Relaxed surfaces of RuIr2Si2 (P-3m1)

Miller indices refer to the conventional cell with roughly a = 4.0 Å, c = 5.2 Å. A slab's termination, or an adsorbate's site, needn't be the most stable one. Unless it was free, the lattice is the bulk crystal's, which may come from another functional.

A (01-11) slab with OH added as an adsorbate (HIr12ORu6Si12), relaxed in r2SCAN with the first 18 atoms held:
32
Lattice="1.9851 6.17 0 -7.9404 0 0 0 0 22.8077" pbc="T T F"
Si -5.955 4.055 6.206
Si -1.985 4.055 6.206
Ir -3.97 4.062 7.324
Ir 0 4.062 7.324
Ru -3.97 0.004 7.353
Ru 0.001 0.004 7.353
Ir -5.955 1.976 7.402
Ir -1.985 1.976 7.402
Si -3.97 2.112 8.681
Si 0 2.112 8.681
Si -3.97 5.958 8.731
Si 0.001 5.958 8.731
Ir -5.954 6.032 10.115
Ir -1.984 6.032 10.115
Ru -5.955 1.916 10.154
Ru -1.985 1.916 10.154
Ir -3.971 3.97 10.193
Ir -0.001 3.97 10.193
Si -3.969 1.701 11.637
Si 0.013 1.706 11.633
Si -5.958 4.057 11.584
Si -1.988 4.056 11.585
Ir -5.946 1.858 12.913
Ir -1.976 1.857 12.895
Ru -3.979 3.826 12.95
Ru 0.001 3.82 12.952
Ir -5.936 5.944 13.017
Ir -1.994 5.938 13.02
Si 0.008 5.942 14.089
Si -3.971 5.952 14.229
O -4.003 5.932 15.871
H -3.147 5.933 16.31
